Relaxed crystal structures

MgZn3S4 (I-42m), relaxed in r2SCAN+rVV10:
{"group": "I-42m", "cell": {"a": 5.439, "c": 10.866}, "sites": [["Mg", "2a", 0, 0, 0], ["Zn", "2b", 0, 0, 0.5], ["Zn", "4d", 0, 0.5, 0.25], ["S", "8i", 0.2574, 0.2574, 0.1281]]}

AgPd3S4 (P42/m), relaxed in r2SCAN+rVV10:
{"group": "P4_2/m", "cell": {"a": 6.628, "c": 6.578}, "sites": [["Ag", "2e", 0, 0, 0.25], ["Pd", "2c", 0, 0.5, 0], ["Pd", "4j", 0.458, 0.2729, 0], ["S", "8k", 0.1957, 0.3235, 0.2332]]}

AgPd3S4 (Pm-3n), relaxed in r2SCAN+rVV10:
{"group": "Pm-3n", "cell": {"a": 6.573}, "sites": [["Ag", "2a", 0, 0, 0], ["Pd", "6c", 0.25, 0, 0.5], ["S", "8e", 0.25, 0.25, 0.25]]}

Cu3BS4 (I-42m), relaxed in r2SCAN+rVV10:
{"group": "I-42m", "cell": {"a": 4.992, "c": 9.951}, "sites": [["Cu", "2a", 0, 0, 0], ["Cu", "4d", 0, 0.5, 0.25], ["B", "2b", 0, 0, 0.5], ["S", "8i", 0.2218, 0.2218, 0.3871]]}

Cu3AsS4 (I-42m), relaxed in r2SCANh:
{"group": "I-42m", "cell": {"a": 5.261, "c": 10.459}, "sites": [["As", "2a", 0, 0, 0], ["Cu", "2b", 0, 0, 0.5], ["Cu", "4d", 0, 0.5, 0.25], ["S", "8i", 0.2433, 0.2433, 0.1245]]}
